Relaxed crystal structures

Y2GaGe2 (Immm), relaxed in optB86b-vdW:
{"group": "Immm", "cell": {"a": 4.055, "b": 6.166, "c": 8.531}, "sites": [["Y", "4i", 0, 0, 0.2826], ["Ga", "2b", 0, 0.5, 0.5], ["Ge", "4g", 0, 0.2917, 0]]}

Y3SnC (Pm-3m), relaxed in optB86b-vdW:
{"group": "Pm-3m", "cell": {"a": 4.857}, "sites": [["Y", "3c", 0, 0.5, 0.5], ["Sn", "1a", 0, 0, 0], ["C", "1b", 0.5, 0.5, 0.5]]}

Y2InSi2 (P4/mbm), relaxed in optB86b-vdW:
{"group": "P4/mbm", "cell": {"a": 7.18, "c": 4.17}, "sites": [["In", "2a", 0, 0, 0], ["Y", "4h", 0.1802, 0.6802, 0.5], ["Si", "4g", 0.3839, 0.8839, 0]]}

Y2BC2 (I4/mmm), relaxed in optB86b-vdW:
{"group": "I4/mmm", "cell": {"a": 3.6, "c": 11.013}, "sites": [["Y", "4e", 0, 0, 0.3517], ["B", "2a", 0, 0, 0], ["C", "4e", 0, 0, 0.1357]]}
